Relaxed structures from a DFT study of Zn on Al's site at the 1/2⟨110⟩ edge dislocation in Al (Fm-3m)

They can include metastable forms and reference structures, such as a clean host or a free molecule. Learned potentials proposed many of the starting structures, and made any amorphous part.

The defect in the dipole's cell (Al743Zn), relaxed in PBEsol with the first 502 atoms held:
744
Lattice="44.2214 0 0 0.0733 27.8419 2.4589 0 0 9.8355" pbc="T T T"
Al 5.705 1.381 0.748
Al 17.616 1.38 0.744
Al 8.663 1.494 0.717
Al 11.652 1.538 0.703
Al 14.649 1.497 0.713
Al 35.269 0.74 0.849
Al 29.39 0.795 0.841
Al 38.201 0.826 0.834
Al 26.454 0.918 0.82
Al 41.128 0.952 0.814
Al 23.516 1.069 0.798
Al 44.054 1.094 0.795
Al 2.763 1.239 0.775
Al 20.571 1.227 0.774
Al 29.549 7.71 0.784
Al 26.724 7.805 0.781
Al 23.913 7.932 0.781
Al 43.688 7.966 0.775
Al 2.254 8.104 0.787
Al 21.132 8.079 0.795
Al 18.395 8.247 0.841
Al 4.997 8.258 0.827
Al 32.329 0.727 0.852
Al 7.69 8.405 0.917
Al 15.707 8.394 0.939
Al 10.361 8.413 1.019
Al 13.035 8.398 1.031
Al 7.086 3.719 1.524
Al 16.238 3.718 1.517
Al 10.112 3.793 1.476
Al 13.195 3.79 1.47
Al 33.798 3.027 1.644
Al 27.994 3.139 1.628
Al 30.898 3.052 1.641
Al 36.697 3.073 1.636
Al 39.597 3.172 1.621
Al 25.085 3.265 1.61
Al 42.499 3.298 1.605
Al 1.188 3.435 1.587
Al 22.164 3.411 1.589
Al 4.118 3.578 1.564
Al 19.221 3.568 1.561
Al 25.406 10.202 1.598
Al 22.637 10.352 1.61
Al 3.505 10.539 1.625
Al 19.889 10.521 1.634
Al 22.864 17.443 1.628
Al 20.097 17.596 1.641
Al 6.101 17.719 1.649
Al 17.312 17.719 1.646
Al 8.904 17.8 1.65
Al 11.71 17.828 1.65
Al 14.514 17.8 1.649
Al 6.241 10.697 1.658
Al 17.155 10.689 1.668
Al 8.977 10.79 1.696
Al 11.7 10.8 1.716
Al 14.421 10.78 1.704
Al 11.655 6.036 2.095
Al 8.524 6.027 2.199
Al 14.783 6.018 2.173
Al 5.454 5.922 2.335
Al 17.883 5.912 2.322
Al 32.364 5.342 2.441
Al 29.497 5.393 2.436
Al 35.23 5.352 2.439
Al 38.097 5.42 2.431
Al 26.625 5.492 2.425
Al 40.967 5.527 2.42
Al 23.745 5.62 2.411
Al 43.842 5.652 2.407
Al 2.512 5.784 2.388
Al 20.845 5.761 2.386
Al 24.095 12.63 2.425
Al 21.346 12.799 2.448
Al 24.37 19.717 2.442
Al 1.468 26.739 2.443
Al 22.008 26.727 2.445
Al 4.394 26.88 2.424
Al 19.069 26.879 2.423
Al 7.321 27.003 2.404
Al 16.133 27.007 2.401
Al 4.802 12.976 2.467
Al 18.598 12.964 2.473
Al 7.563 13.094 2.491
Al 10.326 13.146 2.512
Al 13.083 13.143 2.515
Al 15.841 13.085 2.497
Al 21.592 19.866 2.459
Al 4.633 19.992 2.464
Al 18.784 19.995 2.46
Al 7.463 20.091 2.46
Al 10.297 20.148 2.455
Al 13.13 20.15 2.454
Al 15.961 20.096 2.456
Al 27.911 26.417 2.5
Al 24.955 26.569 2.469
Al 42.76 26.595 2.463
Al 22.045 1.147 3.245
Al 1.297 1.166 3.244
Al 4.233 1.311 3.221
Al 19.095 1.305 3.219
Al 7.181 1.444 3.191
Al 16.135 1.446 3.186
Al 10.153 1.526 3.166
Al 13.155 1.528 3.164
Al 28.135 7.753 3.241
Al 25.316 7.866 3.239
Al 0.865 8.034 3.237
Al 22.517 8.003 3.244
Al 33.799 0.723 3.311
Al 30.859 0.752 3.307
Al 36.736 0.776 3.302
Al 27.922 0.852 3.29
Al 39.665 0.886 3.283
Al 24.986 0.992 3.268
Al 42.591 1.023 3.263
Al 3.632 8.179 3.261
Al 19.757 8.16 3.271
Al 6.349 8.34 3.325
Al 17.047 8.333 3.343
Al 22.78 15.08 3.26
Al 20.027 15.244 3.281
Al 6.145 15.385 3.292
Al 17.263 15.379 3.293
Al 8.927 15.467 3.3
Al 11.709 15.494 3.305
Al 14.488 15.464 3.302
Al 26.151 21.96 3.344
Al 23.22 22.108 3.301
Al 3.112 22.243 3.283
Al 20.329 22.245 3.282
Al 5.983 22.359 3.272
Al 8.851 22.444 3.263
Al 14.583 22.448 3.261
Al 17.453 22.364 3.269
Al 11.717 22.477 3.258
Al 9.027 8.428 3.433
Al 11.697 8.394 3.499
Al 14.37 8.41 3.452
Al 11.652 3.796 3.923
Al 2.65 3.506 4.036
Al 20.697 3.488 4.035
Al 17.735 3.647 4
Al 5.596 3.651 4.005
Al 8.59 3.769 3.958
Al 14.726 3.768 3.95
Al 32.348 3.03 4.102
Al 35.247 3.042 4.1
Al 29.447 3.089 4.094
Al 38.147 3.118 4.088
Al 26.541 3.199 4.078
Al 41.047 3.233 4.072
Al 23.627 3.337 4.059
Al 43.952 3.366 4.055
Al 26.798 10.138 4.054
Al 24.019 10.274 4.062
Al 21.261 10.434 4.079
Al 2.13 10.458 4.072
Al 4.874 10.62 4.099
Al 18.521 10.609 4.109
Al 15.787 10.747 4.146
Al 7.609 10.757 4.136
Al 24.239 17.359 4.075
Al 21.483 17.522 4.095
Al 4.702 17.663 4.107
Al 18.706 17.662 4.103
Al 7.502 17.765 4.108
Al 10.307 17.821 4.109
Al 13.113 17.821 4.108
Al 15.914 17.766 4.107
Al 24.828 24.307 4.126
Al 1.567 24.467 4.101
Al 21.895 24.46 4.102
Al 4.472 24.598 4.084
Al 18.979 24.6 4.082
Al 7.372 24.71 4.068
Al 16.072 24.715 4.065
Al 10.271 24.779 4.057
Al 13.17 24.782 4.056
Al 10.341 10.801 4.169
Al 13.059 10.794 4.173
Al 10.096 6.039 4.586
Al 13.213 6.032 4.57
Al 6.968 5.985 4.738
Al 16.353 5.978 4.715
Al 19.376 5.836 4.822
Al 3.973 5.853 4.828
Al 11.724 27.094 4.846
Al 33.797 5.339 4.899
Al 28.062 5.438 4.89
Al 30.931 5.361 4.898
Al 36.663 5.38 4.894
Al 39.532 5.47 4.885
Al 25.187 5.554 4.878
Al 42.403 5.588 4.873
Al 1.063 5.718 4.858
Al 22.299 5.689 4.859
Al 25.473 12.552 4.875
Al 22.72 12.714 4.894
Al 3.424 12.899 4.914
Al 19.973 12.884 4.919
Al 6.181 13.042 4.938
Al 17.221 13.032 4.944
Al 22.986 19.793 4.912
Al 20.191 19.933 4.919
Al 6.047 20.046 4.921
Al 17.374 20.05 4.917
Al 8.88 20.126 4.916
Al 14.546 20.129 4.914
Al 11.713 20.156 4.913
Al 26.432 26.49 4.943
Al 23.481 26.648 4.915
Al 44.226 26.667 4.911
Al 2.931 26.811 4.892
Al 20.538 26.804 4.893
Al 5.857 26.946 4.872
Al 17.601 26.947 4.871
Al 8.787 27.05 4.854
Al 14.664 27.054 4.852
Al 8.945 13.128 4.961
Al 14.462 13.121 4.967
Al 11.705 13.151 4.976
Al 29.393 26.355 4.975
Al 8.663 1.494 5.635
Al 11.652 1.538 5.621
Al 14.649 1.497 5.631
Al 26.454 0.919 5.738
Al 41.128 0.952 5.732
Al 23.516 1.069 5.716
Al 44.054 1.094 5.713
Al 2.763 1.239 5.692
Al 20.571 1.227 5.692
Al 5.705 1.381 5.666
Al 17.616 1.38 5.662
Al 29.549 7.71 5.702
Al 26.724 7.805 5.698
Al 23.913 7.932 5.698
Al 43.688 7.966 5.693
Al 2.254 8.104 5.704
Al 21.132 8.079 5.712
Al 4.997 8.258 5.745
Al 24.154 14.994 5.707
Al 21.405 15.164 5.73
Al 4.758 15.325 5.746
Al 18.647 15.317 5.747
Al 21.772 22.178 5.749
Al 4.548 22.304 5.736
Al 18.89 22.308 5.734
Al 7.418 22.407 5.726
Al 16.018 22.412 5.723
Al 10.284 22.468 5.719
Al 13.15 22.47 5.718
Al 32.329 0.727 5.77
Al 35.269 0.74 5.767
Al 29.39 0.795 5.759
Al 38.201 0.826 5.752
Al 18.395 8.247 5.759
Al 7.69 8.405 5.835
Al 7.536 15.433 5.756
Al 15.876 15.428 5.757
Al 10.318 15.488 5.762
Al 13.099 15.486 5.763
Al 24.678 22.036 5.776
Al 10.361 8.413 5.937
Al 13.035 8.397 5.948
Al 15.707 8.394 5.856
Al 7.086 3.719 6.442
Al 16.238 3.718 6.435
Al 10.112 3.792 6.393
Al 13.195 3.789 6.388
Al 27.994 3.139 6.546
Al 39.597 3.172 6.539
Al 25.085 3.265 6.528
Al 42.499 3.298 6.522
Al 1.188 3.435 6.505
Al 22.164 3.411 6.507
Al 4.118 3.578 6.481
Al 19.221 3.568 6.479
Al 25.406 10.202 6.516
Al 22.637 10.352 6.528
Al 3.505 10.539 6.543
Al 22.864 17.443 6.545
Al 20.435 24.532 6.55
Al 5.922 24.658 6.534
Al 17.525 24.662 6.532
Al 8.822 24.752 6.52
Al 11.72 24.79 6.514
Al 14.621 24.756 6.518
Al 33.798 3.027 6.561
Al 30.898 3.052 6.558
Al 36.697 3.073 6.554
Al 19.889 10.521 6.552
Al 6.241 10.697 6.576
Al 17.155 10.689 6.586
Al 8.977 10.79 6.614
Al 11.7 10.8 6.634
Al 14.421 10.78 6.622
Al 20.097 17.596 6.559
Al 6.101 17.719 6.567
Al 17.312 17.719 6.564
Al 8.904 17.8 6.567
Al 11.71 17.828 6.567
Al 14.514 17.8 6.566
Al 26.307 24.227 6.601
Al 23.359 24.385 6.572
Al 3.02 24.534 6.551
Al 11.655 6.036 7.013
Al 8.525 6.027 7.116
Al 14.782 6.018 7.09
Al 17.883 5.912 7.24
Al 38.097 5.42 7.349
Al 26.625 5.492 7.343
Al 40.967 5.527 7.338
Al 23.745 5.62 7.328
Al 43.842 5.652 7.325
Al 2.512 5.784 7.306
Al 20.845 5.761 7.304
Al 5.454 5.922 7.253
Al 24.095 12.63 7.343
Al 4.394 26.88 7.342
Al 19.069 26.879 7.341
Al 7.321 27.003 7.321
Al 16.133 27.007 7.319
Al 10.255 27.081 7.307
Al 13.195 27.084 7.307
Al 32.364 5.342 7.358
Al 29.497 5.393 7.354
Al 35.23 5.352 7.356
Al 21.346 12.799 7.365
Al 4.802 12.976 7.385
Al 18.598 12.964 7.391
Al 7.563 13.094 7.408
Al 10.326 13.146 7.43
Al 13.083 13.143 7.433
Al 15.841 13.085 7.415
Al 24.37 19.717 7.36
Al 21.592 19.866 7.376
Al 4.633 19.992 7.382
Al 18.784 19.995 7.377
Al 7.463 20.091 7.377
Al 10.297 20.148 7.373
Al 13.13 20.15 7.372
Al 15.961 20.096 7.374
Al 27.911 26.417 7.418
Al 24.955 26.569 7.387
Al 42.76 26.595 7.38
Al 1.468 26.739 7.361
Al 22.008 26.727 7.363
Al 4.233 1.311 8.139
Al 19.095 1.305 8.136
Al 7.181 1.444 8.108
Al 16.135 1.446 8.104
Al 10.153 1.526 8.083
Al 13.154 1.528 8.081
Al 33.799 0.723 8.229
Al 30.859 0.752 8.224
Al 36.736 0.776 8.219
Al 27.922 0.852 8.207
Al 39.665 0.886 8.2
Al 24.986 0.992 8.185
Al 42.591 1.023 8.18
Al 22.045 1.147 8.163
Al 1.297 1.166 8.161
Al 28.135 7.753 8.158
Al 25.316 7.866 8.156
Al 0.865 8.034 8.155
Al 22.518 8.003 8.161
Al 3.632 8.179 8.178
Al 19.757 8.159 8.188
Al 6.349 8.34 8.242
Al 22.78 15.08 8.178
Al 20.027 15.244 8.198
Al 6.145 15.385 8.21
Al 17.263 15.379 8.211
Al 8.927 15.467 8.218
Al 11.709 15.494 8.223
Al 14.488 15.464 8.22
Al 23.22 22.108 8.219
Al 3.112 22.243 8.201
Al 20.329 22.245 8.2
Al 5.983 22.359 8.19
Al 8.851 22.444 8.18
Al 14.583 22.448 8.178
Al 17.453 22.364 8.187
Al 11.717 22.477 8.176
Al 17.047 8.334 8.26
Al 26.151 21.96 8.262
Al 9.026 8.428 8.35
Al 11.697 8.394 8.416
Al 14.37 8.41 8.369
Al 11.652 3.796 8.841
Al 17.735 3.647 8.917
Al 5.597 3.651 8.922
Al 8.59 3.769 8.875
Al 14.726 3.768 8.867
Al 32.348 3.03 9.02
Al 35.247 3.042 9.017
Al 29.447 3.089 9.011
Al 38.147 3.118 9.005
Al 26.541 3.199 8.996
Al 41.047 3.233 8.989
Al 23.627 3.337 8.976
Al 43.952 3.366 8.972
Al 2.649 3.506 8.953
Al 20.697 3.488 8.953
Al 26.798 10.138 8.971
Al 24.019 10.274 8.979
Al 21.261 10.434 8.996
Al 2.13 10.458 8.99
Al 4.874 10.62 9.017
Al 18.522 10.609 9.026
Al 24.239 17.359 8.993
Al 21.483 17.522 9.012
Al 4.702 17.663 9.024
Al 18.706 17.662 9.021
Al 7.502 17.765 9.025
Al 10.307 17.821 9.026
Al 13.113 17.821 9.025
Al 15.914 17.766 9.024
Al 24.828 24.307 9.044
Al 1.567 24.467 9.018
Al 21.895 24.46 9.019
Al 4.472 24.598 9.001
Al 18.979 24.6 8.999
Al 7.372 24.71 8.985
Al 16.072 24.715 8.983
Al 10.271 24.779 8.975
Al 13.17 24.782 8.974
Al 15.787 10.747 9.063
Al 7.609 10.757 9.053
Al 10.341 10.801 9.086
Al 13.059 10.794 9.09
Al 10.095 6.039 9.503
Al 13.213 6.032 9.488
Al 16.352 5.978 9.631
Al 19.376 5.836 9.739
Al 3.973 5.853 9.745
Al 6.968 5.985 9.654
Al 33.797 5.339 9.816
Al 28.062 5.438 9.807
Al 30.931 5.361 9.815
Al 36.663 5.38 9.811
Al 39.532 5.47 9.802
Al 25.187 5.554 9.795
Al 42.403 5.588 9.79
Al 1.063 5.718 9.775
Al 22.299 5.689 9.777
Al 25.473 12.552 9.792
Al 22.72 12.714 9.812
Al 3.424 12.899 9.832
Al 19.973 12.884 9.837
Al 22.986 19.793 9.829
Al 20.191 19.933 9.836
Al 6.047 20.046 9.838
Al 17.374 20.05 9.834
Al 8.88 20.126 9.833
Al 14.546 20.129 9.831
Al 11.713 20.156 9.83
Al 23.481 26.648 9.833
Al 44.226 26.667 9.828
Al 2.931 26.811 9.81
Al 20.538 26.804 9.81
Al 5.857 26.946 9.79
Al 17.601 26.948 9.788
Al 8.787 27.05 9.771
Al 11.724 27.094 9.764
Al 14.664 27.054 9.77
Al 6.181 13.042 9.855
Al 17.221 13.032 9.861
Al 8.945 13.128 9.878
Al 14.462 13.122 9.884
Al 11.705 13.151 9.893
Al 29.393 26.355 9.893
Al 26.432 26.49 9.86
Al 24.154 14.994 10.624
Al 21.405 15.164 10.648
Al 7.418 22.407 10.643
Al 16.018 22.412 10.64
Al 10.284 22.468 10.636
Al 13.15 22.47 10.635
Al 4.758 15.325 10.664
Al 18.647 15.317 10.664
Al 7.536 15.433 10.673
Al 15.876 15.428 10.674
Al 10.318 15.488 10.68
Al 13.099 15.486 10.681
Al 24.677 22.036 10.693
Al 21.772 22.178 10.667
Al 4.548 22.304 10.654
Al 18.89 22.308 10.651
Al 17.525 24.662 11.449
Al 8.822 24.751 11.437
Al 11.72 24.79 11.431
Al 14.621 24.756 11.435
Al 26.307 24.227 11.519
Al 23.359 24.385 11.489
Al 3.02 24.534 11.468
Al 20.435 24.532 11.468
Al 5.922 24.658 11.452
Al 10.255 27.081 12.225
Al 13.195 27.084 12.224
Al 32.38 7.663 0.786
Al 35.214 7.671 0.785
Al 38.048 7.734 0.78
Al 40.876 7.838 0.775
Al 31.086 17.03 1.532
Al 33.819 17.011 1.521
Zn 36.521 17.02 1.546
Al 30.992 10.009 1.591
Al 33.797 9.988 1.591
Al 36.603 10.021 1.591
Al 28.194 10.084 1.593
Al 39.406 10.11 1.592
Al 42.198 10.234 1.595
Al 0.751 10.381 1.605
Al 28.348 17.11 1.567
Al 39.233 17.135 1.588
Al 25.611 17.272 1.602
Al 41.986 17.297 1.618
Al 0.526 17.454 1.637
Al 3.305 17.599 1.646
Al 32.464 19.415 2.201
Al 35.138 19.387 2.228
Al 29.788 19.412 2.287
Al 37.797 19.412 2.332
Al 32.406 12.327 2.394
Al 35.187 12.331 2.396
Al 29.627 12.378 2.4
Al 37.968 12.392 2.403
Al 26.855 12.482 2.409
Al 40.744 12.509 2.413
Al 43.51 12.658 2.426
Al 2.047 12.819 2.445
Al 27.102 19.546 2.389
Al 40.495 19.575 2.419
Al 43.247 19.729 2.456
Al 1.817 19.866 2.465
Al 30.88 26.309 2.529
Al 33.879 26.278 2.536
Al 36.865 26.333 2.519
Al 39.82 26.45 2.488
Al 30.964 7.68 3.244
Al 33.797 7.66 3.245
Al 36.631 7.697 3.241
Al 39.463 7.783 3.236
Al 42.285 7.9 3.233
Al 31.042 14.688 3.188
Al 33.798 14.663 3.184
Al 36.557 14.695 3.201
Al 28.282 14.769 3.21
Al 39.32 14.787 3.225
Al 25.528 14.91 3.235
Al 42.075 14.937 3.247
Al 0.61 15.099 3.266
Al 3.372 15.255 3.282
Al 41.55 21.978 3.323
Al 0.234 22.114 3.297
Al 38.571 21.84 3.4
Al 29.193 21.824 3.462
Al 32.334 21.779 3.593
Al 35.448 21.777 3.553
Al 32.394 9.992 4.05
Al 35.2 9.999 4.05
Al 32.446 17.018 3.979
Al 35.165 17.015 3.982
Al 29.715 17.058 4.007
Al 37.887 17.07 4.019
Al 26.979 17.185 4.044
Al 29.593 10.04 4.051
Al 38.005 10.061 4.051
Al 40.804 10.169 4.052
Al 43.587 10.306 4.058
Al 40.62 17.215 4.061
Al 43.368 17.377 4.089
Al 1.914 17.529 4.101
Al 39.93 24.18 4.147
Al 42.873 24.326 4.119
Al 30.811 24.038 4.213
Al 33.889 24.018 4.232
Al 27.795 24.149 4.163
Al 36.944 24.055 4.192
Al 31.124 19.405 4.693
Al 33.797 19.415 4.658
Al 36.466 19.39 4.733
Al 28.447 19.462 4.802
Al 39.144 19.493 4.842
Al 31.016 12.346 4.854
Al 33.796 12.323 4.853
Al 28.24 12.424 4.863
Al 36.577 12.357 4.858
Al 39.358 12.446 4.868
Al 42.129 12.581 4.878
Al 0.668 12.738 4.894
Al 25.742 19.634 4.88
Al 41.867 19.655 4.902
Al 0.419 19.799 4.922
Al 3.224 19.931 4.924
Al 41.292 26.521 4.933
Al 32.377 26.282 4.994
Al 35.377 26.295 4.989
Al 38.345 26.385 4.962
Al 32.42 14.671 5.642
Al 35.177 14.674 5.649
Al 32.38 7.663 5.704
Al 35.214 7.671 5.702
Al 38.048 7.734 5.698
Al 40.876 7.838 5.693
Al 29.661 14.72 5.657
Al 37.939 14.734 5.674
Al 26.903 14.833 5.681
Al 40.699 14.859 5.695
Al 43.453 15.017 5.716
Al 1.991 15.178 5.733
Al 1.674 22.179 5.749
Al 27.651 21.885 5.849
Al 40.076 21.909 5.811
Al 43.008 22.047 5.766
Al 37.025 21.796 5.934
Al 30.767 21.791 6.002
Al 33.887 21.777 6.056
Al 31.08 17.03 6.45
Al 33.8 17.014 6.44
Al 30.993 10.009 6.509
Al 33.797 9.988 6.509
Al 36.603 10.024 6.509
Al 28.194 10.084 6.511
Al 39.406 10.11 6.51
Al 42.198 10.235 6.513
Al 0.751 10.381 6.522
Al 36.522 17.031 6.466
Al 28.345 17.11 6.484
Al 39.254 17.136 6.506
Al 25.61 17.272 6.52
Al 41.993 17.297 6.537
Al 0.529 17.454 6.555
Al 3.306 17.599 6.564
Al 29.295 24.082 6.646
Al 38.444 24.112 6.627
Al 41.406 24.254 6.59
Al 0.112 24.397 6.568
Al 32.345 24.023 6.69
Al 35.426 24.025 6.676
Al 32.458 19.42 7.122
Al 35.131 19.397 7.144
Al 29.786 19.413 7.205
Al 32.406 12.328 7.312
Al 35.186 12.333 7.315
Al 29.627 12.378 7.317
Al 37.968 12.395 7.323
Al 26.855 12.482 7.327
Al 40.745 12.51 7.332
Al 43.51 12.658 7.344
Al 37.801 19.422 7.252
Al 27.101 19.546 7.307
Al 40.498 19.577 7.338
Al 2.046 12.819 7.362
Al 43.248 19.729 7.374
Al 1.818 19.867 7.383
Al 30.88 26.309 7.447
Al 36.865 26.332 7.437
Al 39.82 26.451 7.406
Al 33.879 26.278 7.453
Al 31.042 14.688 8.107
Al 33.798 14.666 8.102
Al 36.557 14.694 8.121
Al 28.281 14.768 8.128
Al 39.318 14.792 8.145
Al 30.964 7.68 8.162
Al 33.797 7.66 8.163
Al 36.631 7.697 8.159
Al 39.463 7.782 8.154
Al 42.285 7.901 8.151
Al 25.528 14.91 8.153
Al 42.075 14.937 8.165
Al 0.611 15.098 8.184
Al 3.373 15.255 8.2
Al 41.551 21.98 8.241
Al 0.233 22.114 8.215
Al 38.57 21.843 8.32
Al 29.192 21.825 8.38
Al 32.332 21.783 8.513
Al 35.452 21.776 8.474
Al 32.445 17.019 8.903
Al 35.161 17.018 8.915
Al 29.714 17.057 8.924
Al 29.592 10.04 8.969
Al 32.394 9.992 8.968
Al 35.2 9.999 8.968
Al 38.005 10.061 8.968
Al 40.803 10.169 8.97
Al 43.587 10.306 8.975
Al 37.881 17.072 8.953
Al 26.978 17.185 8.962
Al 40.617 17.216 8.984
Al 43.368 17.377 9.006
Al 1.914 17.529 9.02
Al 42.873 24.327 9.036
Al 30.81 24.04 9.131
Al 27.795 24.149 9.081
Al 36.944 24.055 9.111
Al 39.931 24.181 9.065
Al 33.889 24.019 9.151
Al 31.123 19.406 9.612
Al 33.797 19.42 9.577
Al 36.464 19.386 9.654
Al 28.447 19.462 9.72
Al 31.016 12.345 9.773
Al 33.796 12.324 9.771
Al 28.24 12.423 9.781
Al 36.577 12.354 9.778
Al 39.356 12.447 9.786
Al 42.128 12.582 9.796
Al 0.668 12.738 9.812
Al 39.143 19.497 9.761
Al 25.743 19.634 9.799
Al 41.866 19.656 9.82
Al 0.418 19.798 9.84
Al 3.223 19.931 9.842
Al 32.376 26.282 9.912
Al 35.377 26.296 9.907
Al 38.345 26.386 9.88
Al 41.292 26.522 9.851
Al 29.662 14.72 10.575
Al 32.423 14.671 10.56
Al 35.181 14.674 10.572
Al 37.934 14.738 10.593
Al 26.904 14.833 10.599
Al 40.695 14.861 10.613
Al 43.452 15.018 10.633
Al 1.99 15.178 10.652
Al 40.076 21.91 10.729
Al 43.008 22.047 10.684
Al 1.674 22.179 10.666
Al 27.651 21.884 10.767
Al 30.766 21.792 10.92
Al 37.023 21.793 10.857
Al 33.89 21.777 10.976
Al 38.443 24.111 11.545
Al 41.407 24.255 11.508
Al 0.112 24.397 11.486
Al 32.346 24.022 11.607
Al 35.427 24.026 11.594
Al 29.295 24.082 11.565
